Relaxed structures: amorphous Ti59Al29Ta12 oxide

A learned potential made each cell by melting and quenching, and DFT then relaxed it at 0 K.

A cell of the glass, with its volume free (Al10O65Ta4Ti20), relaxed in r2SCAN+rVV10:
99
Lattice="10.535 0 0 0 10.535 0 0 0 10.535" pbc="T T T"
O 3.742 5.126 0.084
O 8.209 2.39 0.216
O 6.878 0.355 0.408
Ti 10.439 7.07 0.362
O 0.134 1.043 0.514
Ti 7.471 9.046 0.495
O 1.173 5.828 0.623
Ti 1.909 1.383 0.844
O 8.671 7.578 0.884
O 2.873 10.097 0.862
Ta 9.845 3.086 1.07
Ti 4.943 4.017 1.212
O 5.641 5.979 1.182
O 5.059 2.107 1.411
O 1.232 3.158 1.444
Ti 6.787 1.784 1.651
O 9.265 4.647 1.87
O 6.741 3.712 2.018
O 0.181 7.627 2.279
O 6.742 8.597 2.302
O 9.044 9.786 2.251
Al 6.073 6.953 2.54
O 3.714 4.177 2.566
O 2.253 1.076 2.713
O 9.075 2.083 2.663
Ti 2.9 9.84 2.697
Ti 8.924 7.96 2.868
O 4.604 9.675 3.04
O 7.681 6.44 3.081
O 6.943 0.812 3.249
Ti 7.847 4.627 3.25
O 2.563 8.113 3.378
Al 6.3 9.76 3.641
Ta 9.086 0.493 3.691
O 4.986 6.987 3.895
Ti 0.966 7.256 3.99
O 0.316 0.278 4.05
Ti 2.726 3.984 4.054
O 1.377 5.463 4.241
O 1.076 3.005 4.448
O 6.295 4.757 4.36
O 9.688 7.286 4.403
O 8.056 9.322 4.504
Al 1.85 1.255 4.567
O 8.967 4.182 4.621
Al 4.051 8.493 4.624
O 3.376 2.307 4.746
O 2.839 10.084 4.89
O 5.685 9.132 5.19
Ti 0.04 4.398 5.304
Ti 5.323 5.807 5.409
O 3.754 4.633 5.451
O 8.869 1.238 5.701
O 1.086 8.22 5.656
O 5.869 1.612 5.757
O 3.729 7.34 5.972
Ti 4.531 2.875 6.123
Ti 7.304 8.503 6.105
O 1.239 0.938 6.3
O 6.496 6.879 6.372
Al 1.758 9.77 6.361
O 10.513 5.766 6.6
Ti 7.242 1.073 6.692
Al 10.256 1.601 6.838
O 0.026 3.323 6.888
O 5.825 4.182 6.876
Al 0.049 7.587 7.01
O 8.764 7.666 7.2
O 7.163 9.905 7.264
O 3.842 2.431 7.639
O 0.306 9.405 7.644
O 3.026 9.371 7.636
Ta 3.209 7.386 7.794
O 8.427 4.564 7.887
O 1.448 7.088 8.071
O 7.122 1.977 8.29
Ti 0.045 4.667 8.285
O 4.387 6.008 8.306
Al 8.25 6.324 8.269
O 9.597 1.169 8.423
Ti 6.744 4.006 8.387
O 1.819 4.58 8.666
O 6.771 5.849 9.138
O 9.753 6.296 9.245
Al 4.338 2.24 9.306
O 1.87 0.487 9.372
O 4.677 0.512 9.385
Ta 0.098 10.206 9.362
Ti 3.401 9.894 9.516
Al 8.043 1.056 9.586
O 3.828 8.02 9.635
O 5.539 3.471 9.788
O 8.733 9.883 9.802
O 10.334 3.705 9.86
Ti 5.162 6.558 9.925
O 6.299 8.152 10.106
O 0.599 8.637 10.282
O 2.996 2.606 10.399
Ti 2.064 4.395 10.461

A cell of the glass, with its volume free (Al10O65Ta4Ti20), relaxed in r2SCAN+rVV10:
99
Lattice="10.4296 0 0 0 10.4296 0 0 0 10.4296" pbc="T T T"
O 0.403 3.55 0.002
O 4.926 4.504 0.028
Al 3.933 8.831 0.249
O 2.891 2.148 0.279
O 2.352 9.617 0.48
O 8.888 1.321 0.623
O 9.948 6.926 0.623
Ti 0.827 8.342 0.684
Ti 5.449 6.068 0.931
O 5.213 9.736 1.024
O 6.031 1.997 1.194
Ti 1.766 3.281 1.208
O 4.007 7.319 1.22
O 10.096 9.715 1.288
O 2.07 5.059 1.609
Ti 8.679 5.771 1.6
O 8.502 3.573 1.919
O 6.816 5.464 1.985
Al 9.112 0.414 2.182
Ta 5.723 0.537 2.301
O 1.108 2.464 2.546
Ti 2.835 6.409 2.501
O 1.238 7.636 2.487
O 7.559 10.045 2.518
O 4.519 5.452 2.766
O 9.995 5.513 2.794
O 8.428 7.372 2.817
O 3.966 0.907 2.901
O 5.925 7.644 3.267
O 9.478 1.35 3.64
Ti 10.151 7.171 3.603
Ta 8.259 3.173 3.714
O 6.806 1.911 3.784
Ti 6.022 5.899 3.824
Ta 7.329 8.716 4.04
O 9.528 8.987 4.129
O 5.683 9.973 4.239
Al 0.702 2.264 4.286
O 7.434 4.718 4.35
O 2.535 6.221 4.304
O 2.898 8.75 4.384
O 1.658 0.749 4.507
Ta 3.374 0.101 4.566
O 9.922 3.626 4.641
O 1.903 3.571 4.912
O 4.99 5.482 5.371
O 10.036 6.512 5.384
O 7.233 7.229 5.37
Ti 9.665 10.35 5.425
O 4.546 1.654 5.46
Ti 3.271 4.567 5.522
O 7.8 10.18 5.475
Ti 6.421 1.145 5.641
Al 2.689 7.483 5.626
O 10.374 1.584 6.046
Ti 0.368 4.709 6.037
O 7.236 2.546 6.404
Al 8.347 6.251 6.428
O 4.257 7.705 6.441
O 3.432 10.189 6.539
O 2.259 5.683 6.561
O 9.129 4.684 6.827
O 10.141 9.49 6.824
Al 5.552 6.475 6.891
O 3.755 3.502 6.968
O 5.741 0.34 7.241
O 1.773 7.968 7.162
O 6.929 5.404 7.31
Ti 4.1 1.535 7.369
O 0.903 3.668 7.396
Al 7.787 3.747 7.643
Ti 4.603 9.213 7.643
O 8.773 7.414 7.749
Ti 0.423 1.998 7.752
Al 0.06 8.043 7.812
O 6.175 8.066 7.804
O 2.315 1.59 7.983
O 4.371 5.815 8.144
O 0.453 6.253 8.343
Ti 2.595 6.74 8.424
O 9.204 2.603 8.454
O 4.857 2.51 8.848
Ti 3.875 4.2 8.751
O 3.973 0.066 9.004
Ti 7.524 7.997 9.01
O 3.826 8.093 9.056
O 2.322 4.852 9.29
O 0.492 0.888 9.404
O 7.26 3.423 9.414
O 0.101 8.838 9.403
O 8.007 9.608 9.499
Ti 2.374 0.729 9.734
Ti 0.462 5.562 9.992
Al 9.575 10.283 10.025
Al 5.81 2.959 10.241
O 1.85 7.038 10.187
Ti 8.945 3.042 10.285
O 8.992 5.009 10.276
O 6.631 7.019 10.356

A cell of the glass, with its volume free (Al10O65Ta4Ti20), relaxed in r2SCAN+rVV10:
99
Lattice="10.5503 0 0 0 10.5503 0 0 0 10.5503" pbc="T T T"
Ti 2.034 8.889 0.028
O 8.199 8.917 0.134
Ti 6.325 8.331 0.225
O 9.912 0.542 0.253
O 4.388 1.229 0.308
Ti 2.194 4.04 0.436
O 4.589 7.252 0.548
O 1.791 2.147 0.836
O 6.312 3.649 0.776
O 6.951 6.569 0.943
Ti 8.202 0.034 1.042
Ti 10.466 2.214 0.964
O 8.369 2.219 1.149
Ta 5.208 5.355 1.145
Al 0.716 6.278 1.06
O 3.824 4.043 1.192
O 3.421 9.49 1.329
O 1.877 7.61 1.491
O 6.089 9.534 1.56
Ta 4.667 0.361 1.923
O 9.867 7.007 1.92
O 1.19 4.773 2.001
Al 3.587 7.814 2.073
O 8.648 4.61 2.29
Ti 8.282 6.412 2.284
Ti 7.382 3.377 2.356
O 4.06 6.138 2.616
O 8.502 10.045 2.729
O 6.08 1.342 2.816
O 10.518 2.437 2.805
O 6.125 4.877 2.87
O 3.504 1.093 3.261
Al 1.164 3.763 3.505
O 7.67 7.475 3.64
O 4.223 8.607 3.587
O 7.929 2.607 3.966
O 2.957 3.984 3.95
Ti 4.552 4.959 4.055
Ti 8.19 9.053 4.348
Al 9.62 2.537 4.372
Al 6.495 1.652 4.595
O 5.266 3.273 4.619
O 10.295 4.188 4.607
O 1.485 2.365 4.765
Ta 3.46 2.141 4.86
O 7.541 0.177 5.077
O 9.878 8.942 5.05
O 4.441 6.257 5.279
Ti 4.037 8.034 5.252
O 5.028 1.215 5.646
O 2.344 8.483 5.723
O 0.725 6.398 5.791
O 9.806 1.583 5.871
O 7.207 8.413 6.059
O 2.476 0.819 6.171
Al 0.032 4.865 6.191
Ta 0.461 8.149 6.313
O 7.224 2.295 6.359
Al 0.928 1.885 6.475
O 4.588 9.183 6.637
Ti 8.157 0.752 6.747
O 3.695 3.187 6.666
Ti 5.575 2.908 6.946
O 1.057 3.662 6.991
O 6.127 4.64 7.069
Ti 2.994 10.008 7.284
O 9.339 4.96 7.398
Ti 6.319 8.658 7.544
O 1.176 9.52 7.592
O 9.86 7.672 7.713
O 6.644 10.54 7.698
Al 2.59 3.982 7.756
O 2.822 5.698 7.78
O 5.127 7.071 7.949
O 9.201 10.35 7.98
O 0.877 1.443 8.229
O 3.811 0.581 8.504
Ti 6.404 5.726 8.46
O 5.809 2.347 8.702
O 7.409 7.411 8.783
O 8.718 2.566 8.915
Ti 0.125 0.031 8.988
Al 5.56 0.513 9.125
Ti 9.373 4.359 9.059
Ti 3.62 6.584 9.055
O 2.916 8.298 9.089
O 2.79 3.198 9.304
Ti 9.302 7.687 9.448
O 7.632 4.693 9.511
O 5.543 9.258 9.453
O 5.035 5.269 9.658
Al 2.849 1.5 9.885
Ti 7.262 2.641 9.995
O 0.231 8.701 9.989
O 1.859 0.044 10.081
O 9.955 6.123 10.068
O 6.923 0.803 10.318
O 2.095 5.756 10.31
O 0.066 3.655 10.384

A cell of the glass, with its volume free (Al10O65Ta4Ti20), relaxed in r2SCAN+rVV10:
99
Lattice="10.5024 0 0 0 10.5024 0 0 0 10.5024" pbc="T T T"
O 1.242 1.416 0.031
Ti 2.704 7.732 0.149
O 6.586 9.719 0.121
Al 3.769 3.889 0.469
Al 2.862 0.903 0.567
O 1.314 6.564 0.626
O 6.478 6.614 0.572
O 10.038 8.451 0.718
Ti 10.048 1.864 0.859
Al 6.072 8.37 1.096
O 3.54 2.394 1.304
O 8.184 1.504 1.37
O 9.097 6.268 1.538
O 3.859 5.243 1.587
O 7.319 4.059 1.743
Al 7.426 5.768 1.825
O 3.296 0.109 2.045
O 2.735 7.989 1.965
O 7.535 8.327 2.225
O 1.133 4.674 2.273
Ti 9.417 8.352 2.431
O 5.787 1.01 2.563
Ta 7.02 2.416 2.584
Ti 1.64 6.474 2.648
O 0.071 2.194 2.706
O 5.233 8.502 2.682
Al 4.186 1.7 2.836
O 9.68 10.137 2.787
Al 3.638 9.15 2.908
O 5.132 3.336 3.153
O 6.277 6.07 3.215
O 0.456 7.697 3.174
Ti 4.673 5.127 3.253
Ta 0.413 3.855 3.771
O 3.145 6.264 3.773
O 8.222 2.14 4
Ti 6.652 8.098 3.971
Ti 9.815 0.801 4.151
O 9.182 4.589 4.302
O 8.548 7.496 4.282
O 3.414 1.455 4.397
O 0.867 5.758 4.639
O 3.447 9.333 4.632
O 1.827 3.504 4.9
O 6.226 9.532 5.016
O 0.792 10.416 5.079
O 6.848 4.147 5.314
O 4.399 4.962 5.297
Ti 9.555 6.3 5.281
O 10.198 2.364 5.439
O 8.84 10.35 5.354
O 5.736 7.268 5.489
Ti 2.48 0.599 5.598
Ti 2.716 5.832 5.621
Ta 8.382 3.218 5.895
Ti 4.533 8.815 6.023
Ti 5.987 5.52 6.112
O 7.369 1.656 6.236
O 0.029 7.535 6.261
O 3.36 7.287 6.423
Ti 10.13 9.3 6.351
O 8.009 6.167 6.524
Al 1.026 3.27 6.572
O 9.891 4.417 6.729
Ti 7.285 10.404 6.707
O 3.307 10.105 6.934
O 2.178 1.855 7.024
O 8.355 8.795 7.044
O 2.086 4.773 7.067
O 5.573 9.874 7.405
O 5.059 2.195 7.691
O 0.266 10.046 7.849
O 7.902 3.46 7.907
O 5.603 5.119 7.853
Al 4.379 0.586 7.986
Ti 8.155 7.206 8.026
O 0.443 2.885 8.291
O 7.781 0.401 8.387
O 6.411 7.418 8.502
Ti 6.109 3.205 8.658
Ti 9.572 4.138 8.728
Al 2.099 5.094 8.781
Al 1.938 2.077 8.892
O 9.72 7.908 8.994
O 0.428 5.434 9.161
O 8.55 5.755 9.31
O 3.299 6.308 9.285
O 3.377 0.94 9.379
O 2.66 3.639 9.593
Ta 5.287 6.293 9.557
Ti 0.059 9.506 9.611
O 6.389 2.087 10.035
O 1.863 9.192 10.03
O 5.24 4.379 10.064
Ti 7.515 0.609 10.156
O 9.501 0.343 10.276
O 9.598 3.285 10.44
Ti 9.984 6.623 10.443
O 4.585 7.977 10.496

A cell of the glass, with its volume free (Al10O67Ta4Ti21), relaxed in r2SCAN+rVV10:
102
Lattice="10.5013 0 0 0 10.5013 0 0 0 10.5013" pbc="T T T"
Al 4.162 1.044 0.078
O 5.122 10.059 0.081
O 5.059 7.147 0.376
O 0.457 1.671 0.647
Al 9.1 1.655 0.669
O 2.236 8.063 0.755
O 6.032 4.671 0.861
Ti 9.356 6.946 0.86
O 4.974 2.296 1.093
Ti 5.849 8.793 1.071
O 0.142 5.652 1.246
O 1.812 3.725 1.289
O 3.064 0.607 1.485
O 7.466 6.559 1.59
O 8.922 0.176 1.673
Ti 1.702 1.945 1.847
Ti 2.514 9.313 2.038
O 8.985 2.816 2.095
O 4.384 8.926 2.322
O 9.357 7.996 2.512
O 0.961 10.254 2.459
O 6.88 9.022 2.585
Ti 6.131 5.407 2.669
Al 5.25 2.242 2.838
Ta 1.018 4.822 2.87
Ti 9.737 9.924 2.998
O 4.869 6.55 3.15
O 6.5 1.138 3.331
O 0.919 2.768 3.283
O 5.512 3.883 3.443
O 1.116 6.601 3.569
O 2.759 4.649 3.697
Ti 7.819 7.639 3.655
Ti 9.475 2.759 3.774
O 2.572 8.508 3.751
O 3.908 2.116 3.997
O 9.982 4.704 4.007
O 7.427 5.804 3.958
Ti 4.472 8.137 4.097
O 9.705 0.966 4.229
Ti 6.522 10.247 4.424
O 8.324 9.384 4.565
O 4.666 10.076 4.672
Ti 3.962 4.002 4.842
O 6.201 8.168 4.809
O 8.119 3.401 4.928
O 0.269 9.001 4.869
Ta 1.508 7.573 5.146
O 1.929 0.48 5.155
Al 3.589 0.878 5.209
O 9.058 7.029 5.214
Al 8.639 5.21 5.323
O 0.22 2.821 5.691
O 4.516 5.578 5.783
Ti 0.413 1.011 5.85
O 3.34 7.912 5.911
O 6.628 0.838 6.061
Al 7.156 2.554 6.079
O 1.506 5.838 6.053
Ti 9.299 8.683 6.099
O 5.606 3.343 6.201
O 2.835 3.372 6.197
Ti 1.056 4.205 6.676
O 7.411 5.276 6.695
O 9.475 0.04 6.812
O 4.018 1.195 6.896
O 9.759 4.818 6.96
O 0.499 8.116 7.137
Ta 5.627 5.049 7.202
Al 4.125 7.915 7.484
O 8.157 8.18 7.47
Al 5.544 0.574 7.625
O 1.182 1.429 7.581
O 8.089 2.574 7.611
O 5.09 9.352 7.668
Ti 3.358 2.649 8.023
Al 8.553 0.91 8.068
O 5.531 6.905 8.068
O 7.1 0.007 8.45
O 1.75 3.842 8.397
O 4.353 4.116 8.407
Ti 6.773 8.662 8.431
Ti 8.734 4.387 8.462
O 2.951 7.659 8.772
O 5.137 1.745 9.033
O 6.73 4.546 9.016
Ta 0.949 8.035 8.966
O 0.744 6.176 9.184
Ti 0.955 1.026 9.299
O 1.485 9.848 9.346
O 9.547 0.927 9.476
O 9.919 3.751 9.542
O 2.752 1.784 9.682
O 8.508 5.973 9.852
Ti 1.325 4.679 10.064
O 7.127 8.163 10.137
Ti 6.065 3.087 10.177
Ti 6.708 6.105 10.311
O 10.027 8.209 10.252
O 2.908 5.391 10.394
Al 3.395 7.029 10.416
O 7.532 2.289 10.484

A cell of the glass, with its volume free (Al10O65Ta4Ti20), relaxed in r2SCAN+rVV10:
99
Lattice="10.4171 0 0 0 10.4171 0 0 0 10.4171" pbc="T T T"
O 5.861 7.783 0.005
O 1.879 6.12 0.218
O 8.153 0.205 0.359
O 8.785 2.924 0.641
O 6.068 1.48 0.801
O 9.911 5.104 0.936
O 7.706 6.042 1.126
Ti 4.159 8.885 1.105
Ti 5.304 3.016 1.339
Ti 9.744 9.756 1.293
Ti 6.93 7.71 1.422
Ta 0.125 3.074 1.497
O 0.552 1.171 1.729
O 8.834 8.081 1.656
Al 6.915 0.382 1.882
O 5.894 9.334 1.916
O 3.157 10.241 1.883
Al 2.09 5.963 1.958
O 3.439 7.475 1.972
O 1.653 4.091 2.081
Al 9.338 6.332 2.178
O 6.419 4.112 2.254
O 8.446 0.018 2.743
O 4.056 2.742 2.666
O 0.615 6.677 2.703
O 0.714 9.279 2.701
O 6.038 6.803 2.83
Ta 1.857 0.357 3.137
O 9.66 3.121 3.195
O 3.228 5.435 3.331
O 6.45 1.251 3.448
Al 2.584 3.717 3.643
O 8.428 5.646 3.61
Ti 6.757 5.121 3.717
Ti 4.364 6.899 3.693
O 1.601 2.114 3.905
Al 0.63 7.96 3.955
O 3.665 0.579 4.276
Ti 4.971 1.919 4.373
Ti 8.103 0.56 4.467
O 9.39 8.142 4.453
O 4.082 8.341 4.613
O 10.024 0.634 4.716
O 1.173 4.318 4.766
O 6.129 3.618 4.897
Ta 10.326 2.718 4.976
O 5.369 5.912 4.98
O 1.673 9.706 5.005
O 3.63 3.271 5.086
O 1.436 7.06 5.233
O 8.366 2.257 5.424
Al 3.425 9.682 5.451
O 7.483 9.675 5.496
O 5.636 1.41 6.006
Ti 4.496 4.565 5.983
Ti 8.567 8.187 6.002
Ti 0.875 5.646 6.143
Al 0.484 10.374 6.281
Ti 7.002 3.01 6.535
O 10.069 3.913 6.51
O 9.616 6.45 6.517
O 0.586 1.708 6.623
O 3.072 5.557 6.589
O 7.716 4.512 6.892
O 9.686 9.224 7.044
O 3.845 10.216 7.034
O 7.291 7.283 7.16
O 4.404 7.744 7.397
O 5.271 3.866 7.489
Ti 5.5 0.547 7.725
Al 8.421 5.929 7.817
O 1.373 9.895 7.825
O 2.34 2.74 7.977
O 6.989 1.723 8.097
Ta 0.371 3.067 8.115
O 1.203 4.996 8.068
Ti 3.165 6.662 8.101
O 1.472 7.39 8.397
O 6.173 9.42 8.374
Ti 5.926 7.583 8.454
Al 0.15 8.608 8.555
O 9.46 1.881 8.817
Ti 2.887 10.258 8.787
O 9.36 4.617 8.914
O 4.347 1.23 8.975
Al 5.536 4.553 9.125
O 7.003 5.75 9.066
O 4.492 5.994 9.123
O 9.51 7.123 9.051
Ti 0.485 5.904 9.538
Ti 2.888 2.537 9.626
Ti 7.881 1.756 9.786
O 3.473 8.888 9.833
O 6.747 3.504 9.968
O 2.196 0.938 10.062
O 1.042 3.25 10.069
O 0.058 9.343 10.19
O 4.271 3.696 10.328
Ti 8.157 4.71 10.388
